Relaxed structures from a DFT study of the 180° domain wall on (11-20) in wurtzite Al0.583Mg0.208Zr0.208N

They can include metastable forms and reference structures, such as a clean host or a free molecule. Learned potentials proposed many of the starting structures, and made any amorphous part.

The alloy with the wall at one place (Al70Mg25N120Zr25), relaxed in r2SCAN+rVV10:
240
Lattice="10.0469 0 0.0072 0 11.3793 -0.0017 0.0176 2.8402 24.6984" pbc="T T T"
N 7.666 3.103 0.83
Al 2.213 4.94 0.812
Al 7.258 4.971 0.785
Al 4.723 8.846 0.84
N 2.689 9.059 0.824
N 5.472 10.595 0.849
Zr 7.677 10.814 0.805
N 0.185 10.903 0.829
Al 2.191 10.878 0.823
N 2.662 3.122 0.878
Mg 9.895 3.15 0.892
Mg 4.823 3.273 0.933
N 0.321 5.144 0.908
N 5.374 5.204 0.877
Zr 0.049 8.771 0.871
N 8.034 8.874 0.871
N 7.884 5.96 2.329
N 2.765 0.314 2.431
Al 2.186 2.183 2.437
Al 7.296 2.252 2.431
N 2.905 5.882 2.365
Al 4.801 5.967 2.406
Al 9.774 5.972 2.438
Zr 4.843 0.307 2.533
N 0.369 2.104 2.523
N 5.022 7.934 2.494
Mg 7.2 7.911 2.465
Al 9.851 0.409 2.634
N 0.469 7.738 2.567
Zr 2.554 7.939 2.577
N 7.849 0.379 2.658
N 5.406 2.224 2.657
N 7.809 3.118 4.012
N 5.292 4.989 3.984
N 2.83 2.991 4.125
Mg 9.868 3.087 4.14
Al 4.746 3.154 4.149
Zr 2.215 4.981 4.116
Zr 7.389 5.116 4.098
N 0.104 5.155 4.163
Mg 9.776 8.844 4.179
Al 4.858 8.902 4.197
N 7.718 8.864 4.189
N 2.952 9.07 4.235
Al 7.346 10.668 4.212
N 0.359 10.846 4.15
Al 2.233 10.83 4.174
N 5.428 10.739 4.263
N 2.885 11.786 5.638
Zr 7.343 2.177 5.737
N 5.351 7.945 5.735
Al 7.275 7.951 5.73
Al 2.25 2.166 5.809
N 5.263 2.229 5.788
N 2.755 5.852 5.813
Mg 4.807 5.935 5.789
N 0.282 7.769 5.805
Mg 2.323 7.847 5.801
N 7.942 11.582 5.769
Al 4.732 11.736 5.771
Al 9.88 11.725 5.765
N 0.336 2.164 5.881
Al 9.793 5.999 5.867
N 7.854 6.118 5.948
N 7.997 3.285 7.342
N 7.818 8.897 7.31
N 5.422 10.831 7.265
Al 9.924 3.136 7.429
N 2.782 3.158 7.429
Al 4.711 3.194 7.444
N 5.443 4.89 7.383
N 0.311 5.018 7.443
Al 2.232 5.012 7.404
Al 7.263 5.037 7.431
Zr 0.014 8.857 7.424
Al 7.324 10.736 7.356
N 0.242 10.866 7.359
Mg 2.303 10.893 7.412
Zr 4.716 8.895 7.453
N 2.634 8.806 7.608
N 2.74 5.995 8.933
N 0.25 2.148 8.979
N 5.367 2.375 9.036
Mg 4.816 5.879 9.022
Zr 7.423 7.816 9.011
N 7.9 11.529 8.984
Al 9.896 11.672 9.034
Mg 4.754 11.753 9.023
Al 2.204 2.135 9.055
Zr 7.421 2.231 9.084
N 7.869 5.8 9.114
Al 9.826 5.849 9.103
Al 2.235 7.791 9.148
N 2.773 11.812 9.078
N 0.227 7.742 9.221
N 5.388 7.889 9.164
N 5.43 10.489 10.605
N 0.222 10.658 10.623
Al 7.317 10.672 10.558
N 2.806 2.972 10.738
Al 4.762 3.114 10.7
N 7.855 3.258 10.704
Al 7.166 4.938 10.748
Zr 2.4 5.017 10.722
N 0.35 5.117 10.713
N 2.818 8.637 10.733
Al 4.697 8.755 10.72
N 7.983 8.883 10.682
Mg 2.297 10.696 10.654
Mg 9.898 3.098 10.783
N 5.246 4.983 10.846
Al 9.908 8.833 10.758
N 7.778 11.594 12.119
N 5.293 2.169 12.179
Al 9.845 11.612 12.186
Mg 7.392 2.235 12.348
N 7.877 5.83 12.312
Al 9.839 5.917 12.289
Al 2.284 7.839 12.336
Zr 7.386 7.794 12.309
N 5.297 7.854 12.329
Zr 4.915 11.624 12.282
N 0.35 1.972 12.398
Al 2.273 2.019 12.4
Al 4.75 5.97 12.401
N 2.835 6.095 12.398
N 0.248 7.824 12.359
N 2.854 11.59 12.476
N 9.883 10.589 13.843
N 9.911 4.869 13.861
Al 0.417 2.982 14.012
Mg 5.365 3.141 14.027
Al 7.92 4.808 13.977
N 4.995 5.13 13.986
N 2.416 8.792 14.044
Al 0.464 8.85 13.953
Zr 7.84 10.804 13.97
N 2.348 2.964 14.052
N 7.421 3.108 14.123
Mg 2.945 4.912 14.103
Al 5.305 8.757 14.051
N 7.261 8.817 14.076
Al 2.954 10.664 14.104
N 4.975 10.594 14.185
N 9.805 7.9 15.483
Mg 0.479 11.757 15.523
N 9.822 2.254 15.587
N 7.454 5.716 15.644
Al 5.397 5.799 15.599
Zr 0.372 5.858 15.613
N 5.014 7.734 15.592
Al 3.055 7.825 15.616
N 2.537 11.628 15.634
N 7.271 11.881 15.642
N 4.826 2.126 15.743
Al 2.953 2.152 15.653
Al 7.983 2.321 15.662
Zr 7.679 7.723 15.747
Al 5.341 11.758 15.693
N 2.395 6.065 15.855
N 4.872 4.892 17.134
N 2.469 8.925 17.148
Al 5.423 3.081 17.244
N 9.779 10.749 17.221
Al 3.081 10.807 17.2
Mg 0.384 3.062 17.333
N 2.446 3.096 17.259
Al 2.998 4.881 17.302
Zr 0.329 8.86 17.272
N 5.04 10.835 17.321
Zr 7.737 10.821 17.345
N 7.377 3.093 17.382
Al 7.931 4.918 17.35
N 9.813 5.093 17.382
Mg 5.313 8.801 17.38
N 7.575 8.749 17.498
Al 2.948 2.237 18.847
N 7.463 6.037 18.818
N 2.496 11.722 18.754
Mg 0.419 11.763 18.842
N 4.862 2.196 18.892
Mg 5.379 5.883 18.857
Al 5.394 11.774 18.923
Al 7.978 2.205 18.995
N 2.359 5.687 18.962
Al 0.423 5.812 18.978
Zr 2.829 7.72 18.955
N 4.757 7.802 18.99
N 9.811 2.23 19.123
N 10.031 7.738 19.054
Al 8.038 7.803 19.075
N 7.343 11.746 19.116
N 2.358 3.107 20.536
Al 5.384 3.092 20.454
Al 0.442 3.188 20.524
N 9.866 4.954 20.504
N 9.984 10.544 20.48
Al 8.05 10.63 20.527
Zr 2.839 10.695 20.491
N 4.902 10.773 20.457
N 7.282 2.981 20.578
Al 3.049 4.928 20.632
N 4.948 4.86 20.582
Zr 7.788 5.03 20.602
Mg 5.507 8.734 20.612
N 7.588 8.802 20.598
Al 0.348 8.697 20.706
N 2.266 8.697 20.721
N 4.75 13.525 22.017
Zr 0.235 11.694 22.149
N 7.694 11.717 22.119
Al 2.84 13.627 22.135
Al 8.016 13.636 22.129
N 2.558 5.932 22.189
Mg 0.454 5.979 22.213
Zr 5.542 11.627 22.195
N 2.343 11.807 22.15
N 9.905 13.764 22.238
Mg 5.316 6.085 22.254
N 7.447 6.081 22.305
Al 2.998 7.797 22.338
Al 8.004 7.891 22.289
N 9.872 7.938 22.295
N 4.815 8.054 22.355
N 7.383 3.236 23.64
N 2.433 3.18 23.814
Zr 5.267 3.194 23.756
Al 0.448 3.317 23.787
N 9.863 4.974 23.842
Al 8.021 5.144 23.835
N 7.382 8.69 23.829
N 0.079 10.562 23.826
Mg 2.813 10.604 23.826
N 4.786 5.035 23.935
Al 2.897 5.12 23.873
N 2.351 8.635 23.858
Al 0.47 8.691 23.857
Al 5.471 8.819 23.883
Mg 7.951 10.561 23.885
N 5 10.734 23.962

The alloy with the wall at one place (Al70Mg25N120Zr25), relaxed in r2SCAN+rVV10:
240
Lattice="10.0469 0 0.0002 0 11.3793 -0.0171 0.0002 2.8069 24.708" pbc="T T T"
N 0.241 4.884 0.6
N 0.272 10.589 0.68
N 2.86 2.974 0.814
Al 9.787 3.036 0.805
Mg 2.437 4.9 0.828
N 2.842 8.83 0.83
Al 9.963 8.793 0.762
Zr 7.559 10.779 0.824
Mg 4.888 3.094 0.867
Al 7.205 4.866 0.881
N 5.313 5.132 0.877
Al 4.754 8.786 0.902
Al 2.238 10.677 0.859
N 7.799 3.143 0.994
N 7.98 8.73 0.996
N 5.417 10.565 1.056
N 0.404 7.846 2.285
Mg 10.003 0.45 2.382
Al 2.265 2.237 2.386
N 0.425 2.378 2.385
Zr 10.018 5.777 2.386
Al 2.357 7.831 2.399
N 5.224 7.751 2.395
N 2.792 11.643 2.404
Al 4.731 0.317 2.511
N 7.916 0.494 2.489
N 7.891 5.76 2.469
Al 4.68 5.866 2.476
N 5.383 2.053 2.586
Al 7.259 2.281 2.562
N 2.761 5.995 2.626
Zr 7.242 7.694 2.613
N 5.378 4.89 3.922
Al 4.79 3.076 4.049
N 2.549 8.868 4.021
Al 2.248 10.808 4.013
N 2.869 3.091 4.086
Al 7.247 4.882 4.107
Mg 4.713 8.871 4.093
N 0.343 10.736 4.081
N 5.307 10.833 4.096
Zr 7.357 10.79 4.136
N 7.767 3.1 4.21
Mg 9.858 3.072 4.184
Al 2.311 4.909 4.179
N 0.427 5.078 4.234
Zr 0.057 8.781 4.165
N 7.914 8.746 4.278
N 7.872 6.031 5.59
N 2.879 11.729 5.567
Al 2.29 2.235 5.721
N 5.309 2.208 5.73
Mg 4.892 5.786 5.7
N 5.256 7.795 5.708
Mg 9.832 11.74 5.747
Al 4.791 11.763 5.652
Al 7.235 2.197 5.757
N 2.796 5.689 5.832
Al 9.847 5.909 5.773
Zr 2.591 7.691 5.824
Al 7.142 7.819 5.826
N 0.475 2.191 5.915
N 7.746 11.73 5.869
N 0.402 7.739 5.961
N 5.269 10.782 7.225
N 7.965 2.956 7.345
Al 4.739 3.148 7.277
Al 9.875 3.109 7.34
N 0.219 4.931 7.311
Zr 2.379 10.685 7.315
Al 7.208 10.661 7.328
N 2.844 3.104 7.429
N 5.444 4.843 7.417
Zr 7.444 5.006 7.422
N 7.788 8.796 7.398
N 0.31 10.522 7.355
Al 2.172 4.933 7.458
Mg 4.94 8.739 7.471
Al 9.753 8.695 7.493
N 2.849 8.718 7.569
N 5.435 2.228 8.821
Al 7.316 2.184 8.887
N 7.638 11.664 8.924
Al 2.247 2.273 9.033
N 2.644 5.91 9.03
Mg 4.762 6.062 9.024
Zr 9.751 11.653 8.952
N 2.801 11.815 9
N 0.338 2.28 9.082
Mg 9.916 5.998 9.077
N 7.806 6.072 9.115
Al 2.212 7.778 9.146
N 0.349 7.982 9.069
Zr 4.932 11.626 9.06
Al 7.243 7.876 9.153
N 5.419 7.99 9.232
N 7.765 3.222 10.439
Zr 4.913 3.238 10.567
Al 9.785 3.274 10.6
N 0.162 10.598 10.61
N 2.809 3.163 10.662
N 0.335 4.928 10.691
Al 2.177 5.051 10.686
N 5.455 5.076 10.709
Al 7.34 5.177 10.676
N 2.815 8.643 10.677
N 7.925 8.636 10.68
Al 9.802 8.711 10.675
Al 4.738 8.775 10.74
Mg 7.365 10.521 10.694
Mg 2.377 10.603 10.66
N 5.217 10.647 10.857
N 4.986 2.05 12.345
Al 2.84 2.236 12.326
Al 2.921 7.752 12.321
Al 8.016 7.783 12.335
Zr 0.162 11.687 12.348
N 2.278 11.865 12.326
Zr 7.741 2.329 12.352
N 9.824 2.388 12.384
N 2.494 5.925 12.369
N 7.558 5.926 12.398
Mg 0.296 5.956 12.42
Mg 5.382 6.103 12.448
N 4.799 8.023 12.448
N 9.906 7.953 12.406
Al 5.54 11.582 12.423
N 7.504 11.733 12.362
N 2.299 8.732 13.9
Al 5.464 8.825 13.93
N 7.346 8.752 13.866
N 2.451 3.125 13.974
Al 2.87 5.047 13.967
Al 8.03 5.038 13.971
Al 0.389 8.765 13.953
N 0.011 10.604 14.011
Zr 2.823 10.775 13.989
N 4.998 10.759 14.044
Al 0.418 3.209 14.085
Zr 5.231 3.154 14.127
N 9.851 4.911 14.097
N 4.761 5.086 14.143
Mg 7.931 10.692 14.073
N 7.315 3.2 14.22
N 7.289 5.913 15.513
N 5.016 7.843 15.552
Zr 7.858 7.921 15.638
N 2.374 11.791 15.642
Al 7.985 2.142 15.735
Al 2.849 2.203 15.713
N 9.849 2.326 15.675
N 2.478 5.837 15.675
Mg 0.421 5.922 15.687
Al 5.354 5.974 15.652
Zr 2.903 7.814 15.662
N 9.944 7.967 15.656
Mg 0.323 11.697 15.712
Al 5.495 11.657 15.707
N 4.795 2.106 15.816
N 7.415 11.72 15.783
N 2.293 3.219 17.162
N 4.905 10.741 17.18
N 7.317 2.979 17.338
Al 5.386 3.114 17.328
Al 0.431 3.183 17.262
Al 2.936 4.973 17.312
N 4.925 4.997 17.283
Zr 7.865 4.968 17.258
Mg 2.863 10.662 17.283
Al 7.958 10.733 17.307
N 2.249 8.689 17.392
Al 0.366 8.752 17.356
Mg 5.413 8.798 17.372
N 9.882 10.591 17.412
N 9.879 4.99 17.452
N 7.502 8.9 17.459
N 4.879 2.272 18.837
Mg 2.852 2.316 18.924
N 9.887 2.259 18.894
N 2.367 5.915 18.944
Al 5.296 6.001 18.931
N 7.253 6.102 18.865
N 4.728 7.731 18.914
Al 2.897 7.786 18.929
Zr 5.152 11.687 18.927
N 7.428 11.698 18.863
Al 7.949 13.524 18.917
Al 0.462 5.919 18.988
N 9.889 7.779 18.971
Al 7.987 7.855 18.966
Zr 0.497 11.649 19.02
N 2.556 11.586 19.126
N 9.829 4.97 20.489
N 2.293 8.788 20.468
N 7.467 2.931 20.569
Mg 5.33 3.096 20.603
Al 0.428 3.173 20.561
N 2.26 3.265 20.574
Al 2.954 4.971 20.594
Zr 7.792 4.983 20.586
N 4.915 5.134 20.568
Mg 5.387 8.59 20.607
N 7.495 8.594 20.637
Al 0.38 8.704 20.586
Zr 7.795 10.597 20.563
Al 2.963 10.581 20.687
N 4.909 10.596 20.742
N 9.887 10.596 20.724
Mg 2.756 13.44 22.113
Al 5.39 5.954 22.231
N 9.951 7.899 22.228
N 7.3 11.684 22.24
N 4.81 13.3 22.165
N 9.95 13.438 22.189
Al 7.995 13.498 22.176
Mg 0.352 5.818 22.331
N 2.423 5.775 22.258
N 7.315 6.03 22.253
Al 8.039 7.738 22.266
Zr 2.808 7.77 22.255
N 2.33 11.405 22.267
Al 0.472 11.563 22.293
Al 5.34 11.57 22.264
N 4.844 7.76 22.408
N 7.266 2.928 23.699
N 4.877 4.934 23.684
Zr 5.043 2.949 23.845
Al 0.503 3.058 23.817
Al 0.447 8.751 23.823
N 9.882 10.601 23.837
Al 2.895 4.919 23.9
Mg 7.805 4.923 23.902
N 7.358 8.571 23.869
Al 5.372 8.697 23.923
N 2.344 8.908 23.899
Zr 7.775 10.543 23.89
Al 2.952 10.648 23.857
N 5.002 10.626 23.916
N 2.519 3.031 23.976
N 9.889 4.749 23.971

The alloy with the wall at one place (Al70Mg25N120Zr25), relaxed in r2SCAN+rVV10:
240
Lattice="10.0469 0 0 0 11.3793 0 0.0007 2.7698 24.7122" pbc="T T T"
N 0.243 4.885 0.599
N 0.274 10.59 0.68
N 2.861 2.972 0.813
Al 9.789 3.037 0.806
Mg 2.438 4.899 0.828
N 2.843 8.829 0.829
Al 9.965 8.794 0.761
Zr 7.563 10.78 0.822
Mg 4.89 3.095 0.864
Al 7.207 4.867 0.882
N 5.316 5.133 0.875
Al 4.756 8.787 0.9
Al 2.24 10.677 0.86
N 7.803 3.145 0.996
N 7.982 8.732 0.994
N 5.419 10.566 1.052
N 0.404 7.846 2.284
Mg 10.005 0.451 2.383
Al 2.265 2.236 2.385
N 0.425 2.38 2.389
Zr 10.016 5.778 2.385
Al 2.356 7.83 2.398
N 5.224 7.752 2.392
N 2.791 11.642 2.423
Al 4.731 0.319 2.506
N 7.918 0.496 2.488
N 7.89 5.762 2.472
Al 4.681 5.867 2.473
N 5.385 2.054 2.581
Al 7.261 2.284 2.565
N 2.762 5.994 2.625
Zr 7.241 7.696 2.611
N 5.378 4.89 3.919
Al 4.791 3.076 4.044
N 2.546 8.865 4.021
Al 2.247 10.806 4.019
N 2.867 3.09 4.085
Al 7.245 4.884 4.113
Mg 4.709 8.873 4.088
N 0.343 10.733 4.082
N 5.305 10.835 4.089
Zr 7.355 10.794 4.134
N 7.769 3.103 4.218
Mg 9.856 3.074 4.19
Al 2.309 4.91 4.176
N 0.425 5.082 4.234
Zr 0.052 8.78 4.165
N 7.908 8.748 4.28
N 7.866 6.032 5.6
N 2.872 11.726 5.577
Al 4.784 11.766 5.643
Al 2.279 2.229 5.713
N 5.314 2.208 5.717
Mg 4.891 5.787 5.691
N 5.246 7.792 5.7
Al 7.24 2.199 5.767
N 2.792 5.692 5.831
Al 9.836 5.911 5.772
Zr 2.579 7.693 5.824
Al 7.132 7.816 5.824
Mg 9.841 11.735 5.751
N 0.464 2.191 5.924
N 7.758 11.734 5.866
N 0.393 7.743 5.965
N 5.282 10.767 7.188
Al 4.726 3.154 7.254
N 0.21 4.917 7.299
Zr 2.381 10.691 7.347
Al 7.212 10.655 7.308
N 7.963 2.952 7.383
N 2.841 3.105 7.406
Al 9.879 3.096 7.37
N 5.444 4.843 7.407
Al 2.151 4.918 7.439
Zr 7.452 5.011 7.449
N 7.773 8.796 7.403
N 0.304 10.531 7.378
Mg 4.923 8.746 7.45
Al 9.726 8.703 7.501
N 2.831 8.72 7.577
N 5.339 2.223 8.782
Al 7.245 2.2 8.897
Mg 4.744 6.073 8.947
N 7.579 11.687 8.919
Al 2.324 2.216 8.992
N 2.53 5.922 9.022
Zr 5.035 11.601 9.035
Zr 9.724 11.682 8.951
N 2.877 11.777 9.028
N 0.403 2.266 9.085
Mg 10.045 5.973 9.069
N 7.802 6.061 9.137
Al 2.175 7.79 9.123
Al 7.227 7.84 9.139
N 0.277 7.977 9.063
N 5.355 7.969 9.185
N 7.306 3.248 10.511
Zr 5.142 3.246 10.604
N 9.895 10.59 10.63
Al 0.548 3.245 10.733
N 2.533 3.154 10.715
Al 2.83 5.138 10.746
N 4.717 5.11 10.744
Al 8.055 5.103 10.727
N 9.895 4.876 10.757
N 7.395 8.632 10.817
Al 0.368 8.73 10.768
N 2.288 8.653 10.791
Al 5.488 8.751 10.845
Mg 2.931 10.561 10.767
Mg 7.674 10.58 10.753
N 5.134 10.653 10.887
Zr 7.934 2.389 12.314
Al 2.933 7.789 12.304
Al 8.003 7.783 12.32
Zr 0.284 11.637 12.333
N 2.364 11.802 12.333
N 4.854 2.046 12.353
Al 2.88 2.212 12.353
N 10.02 2.339 12.379
N 7.516 5.894 12.371
Mg 0.366 5.951 12.4
N 2.454 5.955 12.406
Mg 5.419 6.083 12.382
N 4.787 8.037 12.416
N 9.856 7.954 12.389
Al 5.554 11.624 12.417
N 7.479 11.831 12.381
N 2.299 8.723 13.914
Al 5.469 8.819 13.932
N 7.348 8.751 13.879
N 2.47 3.124 13.998
Al 2.894 5.04 13.979
Al 8.041 5.038 13.956
Al 0.38 8.754 13.954
N 0.016 10.594 14.006
Mg 7.936 10.71 14.05
Zr 2.872 10.752 14.031
N 5.033 10.76 14.046
Zr 5.272 3.14 14.099
Al 0.477 3.206 14.114
N 9.864 4.899 14.075
N 4.785 5.074 14.12
N 7.362 3.18 14.175
N 7.301 5.9 15.503
N 5.019 7.832 15.544
Al 5.366 5.962 15.636
Zr 7.863 7.915 15.639
Al 8.007 2.138 15.722
Al 2.879 2.205 15.717
N 9.869 2.324 15.681
N 2.488 5.823 15.679
Mg 0.427 5.91 15.677
Zr 2.906 7.799 15.667
N 9.95 7.954 15.655
Mg 0.335 11.691 15.706
Al 5.524 11.657 15.707
N 2.388 11.795 15.654
N 4.825 2.109 15.801
N 7.44 11.718 15.782
N 2.312 3.213 17.169
N 4.917 10.74 17.176
N 7.333 2.979 17.325
Al 5.402 3.114 17.319
Al 0.448 3.178 17.267
Al 2.95 4.967 17.316
N 4.939 4.996 17.277
Zr 7.879 4.967 17.255
Mg 2.873 10.658 17.29
Al 7.974 10.729 17.304
N 9.892 4.985 17.449
Al 0.374 8.746 17.354
N 2.257 8.685 17.393
Mg 5.421 8.795 17.366
N 9.895 10.585 17.41
N 7.51 8.898 17.458
N 4.895 2.27 18.829
Al 7.959 2.144 18.928
Mg 2.866 2.311 18.928
N 9.897 2.256 18.895
N 2.377 5.913 18.945
Al 5.306 6 18.926
N 7.263 6.1 18.863
N 4.737 7.73 18.91
Al 2.906 7.784 18.929
Zr 5.166 11.685 18.923
N 7.44 11.696 18.86
Al 0.471 5.917 18.987
N 9.897 7.776 18.97
Al 7.995 7.853 18.965
Zr 0.506 11.646 19.018
N 2.566 11.585 19.128
N 9.837 4.968 20.487
N 2.301 8.786 20.468
N 7.475 2.93 20.563
Mg 5.339 3.094 20.598
Al 0.436 3.171 20.561
N 2.27 3.263 20.574
Al 2.963 4.97 20.594
Zr 7.799 4.982 20.585
N 4.924 5.133 20.564
Mg 5.394 8.589 20.605
N 7.502 8.593 20.636
Al 0.387 8.703 20.585
Zr 7.803 10.595 20.562
Al 2.972 10.58 20.687
N 4.918 10.595 20.739
N 9.895 10.594 20.722
Mg 2.762 13.438 22.113
Al 5.396 5.953 22.228
N 9.957 7.899 22.227
N 7.307 11.684 22.238
N 4.816 13.3 22.16
N 9.956 13.438 22.188
Al 8.001 13.498 22.173
Mg 0.357 5.817 22.33
N 2.429 5.773 22.256
N 7.321 6.029 22.251
Al 8.045 7.738 22.266
Zr 2.814 7.769 22.255
N 2.336 11.404 22.266
Al 0.479 11.563 22.291
Al 5.346 11.57 22.261
N 4.85 7.759 22.406
N 7.272 2.928 23.696
N 4.882 4.934 23.681
Zr 5.049 2.949 23.841
Al 0.507 3.058 23.817
Al 0.452 8.75 23.822
N 9.886 10.601 23.836
Al 2.899 4.918 23.899
Mg 7.809 4.925 23.902
N 7.363 8.571 23.869
Al 5.376 8.697 23.921
N 2.349 8.907 23.898
Zr 7.779 10.543 23.889
Al 2.956 10.647 23.856
N 5.006 10.626 23.914
N 2.523 3.03 23.976
N 9.894 4.75 23.972

The alloy with the wall at one place (Al70Mg25N120Zr25), relaxed in r2SCAN+rVV10:
240
Lattice="10.0469 0 0 0 11.3793 0 0.0007 2.7698 24.7122" pbc="T T T"
N 0.246 4.883 0.604
N 0.278 10.589 0.686
N 2.866 2.973 0.818
Al 9.792 3.035 0.809
Mg 2.443 4.899 0.833
N 2.848 8.83 0.837
Al 9.966 8.793 0.768
Zr 7.563 10.78 0.83
Mg 4.894 3.093 0.872
Al 7.21 4.866 0.886
N 5.319 5.131 0.879
Al 4.761 8.786 0.908
Al 2.244 10.677 0.864
N 7.804 3.142 1
N 7.984 8.732 1.002
N 5.421 10.566 1.059
N 0.41 7.847 2.291
Mg 10.01 0.449 2.389
Al 2.273 2.236 2.39
N 0.432 2.377 2.389
Zr 10.024 5.778 2.39
Al 2.364 7.831 2.405
N 5.233 7.751 2.4
N 2.798 11.642 2.426
Al 4.739 0.317 2.515
N 7.923 0.493 2.498
N 7.897 5.76 2.474
Al 4.688 5.866 2.478
N 5.39 2.052 2.592
Al 7.265 2.28 2.57
N 2.769 5.995 2.629
Zr 7.25 7.695 2.621
N 5.387 4.89 3.925
N 2.557 8.866 4.029
Al 2.255 10.807 4.019
N 2.879 3.092 4.089
Al 4.8 3.076 4.057
Al 7.255 4.882 4.113
Mg 4.723 8.872 4.098
N 0.35 10.734 4.09
N 5.32 10.832 4.098
Zr 7.369 10.791 4.148
N 7.773 3.098 4.221
Mg 9.865 3.072 4.186
Al 2.318 4.911 4.181
N 0.435 5.079 4.236
Zr 0.066 8.78 4.174
N 7.922 8.746 4.289
N 7.885 6.032 5.595
N 2.889 11.727 5.57
Al 2.301 2.236 5.721
N 5.317 2.204 5.742
Mg 4.9 5.788 5.698
N 5.265 7.795 5.715
Al 4.8 11.759 5.653
Al 7.242 2.193 5.771
N 2.802 5.692 5.835
Al 9.857 5.907 5.777
Zr 2.604 7.693 5.835
Al 7.152 7.816 5.835
Mg 9.842 11.742 5.758
N 0.486 2.193 5.909
N 7.759 11.727 5.886
N 0.415 7.738 5.97
N 5.289 10.77 7.214
Al 9.88 3.095 7.34
Al 4.754 3.153 7.291
N 0.224 4.923 7.314
Zr 2.383 10.689 7.32
Al 7.223 10.652 7.342
N 7.97 2.947 7.364
N 2.857 3.107 7.429
N 5.46 4.845 7.403
Zr 7.455 5.003 7.427
N 7.807 8.789 7.413
N 0.309 10.527 7.369
Al 2.18 4.93 7.46
Mg 4.951 8.733 7.482
Al 9.771 8.692 7.503
N 2.859 8.721 7.587
Al 7.333 2.188 8.922
N 5.446 2.258 8.857
Al 2.248 2.256 9.012
N 2.663 5.903 9.03
Mg 4.795 6.035 9.022
Zr 4.971 11.633 9.035
N 7.607 11.645 8.971
Zr 9.739 11.621 8.984
N 2.848 11.822 8.98
N 0.348 2.248 9.061
Mg 9.91 5.991 9.071
N 7.795 6.056 9.136
Al 2.23 7.766 9.148
N 0.356 7.97 9.081
Al 7.272 7.879 9.166
N 5.444 7.979 9.236
N 7.867 3.197 10.474
Zr 4.84 3.179 10.624
Al 9.834 3.257 10.59
N 0.331 10.555 10.571
Mg 2.464 10.575 10.645
N 2.744 3.151 10.68
N 0.344 4.932 10.684
N 5.452 5.005 10.723
Al 2.167 5.064 10.688
Al 7.326 5.138 10.702
N 2.868 8.58 10.719
N 7.945 8.646 10.734
Al 9.799 8.687 10.702
Al 4.74 8.715 10.762
Mg 7.251 10.526 10.813
N 5.118 10.644 10.854
Al 2.219 7.732 12.241
N 5.448 1.999 12.275
Zr 7.646 2.217 12.317
N 0.175 2.345 12.338
Al 2.177 2.325 12.294
N 2.67 5.906 12.336
Mg 9.905 5.954 12.333
Mg 4.833 6.078 12.339
Al 7.27 7.78 12.259
N 0.338 7.95 12.315
N 5.379 8.007 12.341
Zr 0.086 11.588 12.309
N 8.06 11.675 12.306
N 2.661 11.871 12.34
N 7.706 5.922 12.362
Al 4.713 11.632 12.356
N 2.387 8.671 13.942
N 7.415 8.807 13.913
Al 5.472 8.882 13.945
N 2.426 3.134 14.006
Al 2.841 5.027 13.989
Al 7.982 5.004 13.968
Al 0.418 8.721 13.991
N 4.889 10.753 14.038
Zr 5.213 3.113 14.072
Al 0.399 3.221 14.138
N 9.819 4.905 14.088
N 4.756 5.044 14.135
N 0.219 10.582 14.056
Mg 7.991 10.705 14.086
Zr 2.658 10.754 14.112
N 7.328 3.157 14.189
N 7.283 5.885 15.505
N 5.058 7.829 15.534
Al 5.369 5.948 15.625
Zr 7.853 7.903 15.637
Al 7.963 2.143 15.73
Al 2.851 2.223 15.733
N 9.826 2.333 15.699
N 2.467 5.822 15.678
Mg 0.413 5.913 15.677
Zr 2.951 7.787 15.688
N 9.945 7.946 15.661
Al 5.469 11.645 15.675
N 2.347 11.831 15.75
N 4.799 2.107 15.792
Mg 0.307 11.722 15.768
N 7.408 11.714 15.764
N 2.29 3.231 17.18
N 4.916 10.739 17.177
N 7.308 2.976 17.336
Al 5.38 3.115 17.315
Al 0.428 3.188 17.281
Al 2.936 4.976 17.32
N 4.923 5 17.277
Zr 7.861 4.963 17.258
Mg 2.873 10.656 17.325
Al 7.942 10.725 17.306
Al 0.366 8.748 17.356
N 2.247 8.694 17.395
Mg 5.427 8.794 17.369
N 9.863 10.583 17.426
N 9.875 4.992 17.456
N 7.505 8.892 17.458
N 4.877 2.272 18.828
Al 7.944 2.144 18.934
Mg 2.85 2.313 18.931
N 9.884 2.256 18.902
N 2.366 5.92 18.949
Al 5.295 6.001 18.926
N 7.252 6.102 18.865
N 4.726 7.732 18.908
Al 2.894 7.791 18.933
Zr 5.158 11.689 18.925
N 7.423 11.697 18.862
Al 0.461 5.92 18.991
N 9.891 7.779 18.975
Al 7.99 7.853 18.967
Zr 0.495 11.645 19.027
N 2.554 11.588 19.147
N 9.829 4.969 20.492
N 2.296 8.79 20.475
N 7.465 2.93 20.57
Mg 5.328 3.096 20.599
Al 0.429 3.172 20.568
N 2.262 3.266 20.579
Al 2.955 4.973 20.598
Zr 7.791 4.983 20.587
N 4.916 5.136 20.567
Mg 5.387 8.588 20.605
N 7.496 8.592 20.638
Al 0.381 8.705 20.59
Zr 7.792 10.595 20.564
Al 2.968 10.582 20.698
N 4.916 10.596 20.743
N 9.886 10.596 20.73
Mg 2.759 13.439 22.117
Al 5.392 5.954 22.232
N 9.953 7.899 22.232
N 7.304 11.683 22.243
N 4.814 13.301 22.164
N 9.952 13.438 22.194
Al 7.996 13.497 22.178
Mg 0.354 5.817 22.334
N 2.426 5.775 22.262
N 7.317 6.029 22.255
Al 8.041 7.738 22.269
Zr 2.811 7.77 22.26
N 2.332 11.406 22.277
Al 0.475 11.563 22.299
Al 5.345 11.57 22.266
N 4.847 7.76 22.409
N 7.271 2.927 23.703
N 4.882 4.933 23.686
Zr 5.049 2.948 23.846
Al 0.507 3.057 23.823
Al 0.45 8.75 23.827
N 9.884 10.601 23.844
Al 2.9 4.918 23.904
Mg 7.809 4.924 23.906
N 7.363 8.571 23.872
Al 5.377 8.696 23.925
N 2.348 8.908 23.904
Zr 7.778 10.543 23.896
Al 2.956 10.647 23.865
N 5.008 10.626 23.92
N 2.523 3.03 23.98
N 9.893 4.749 23.975
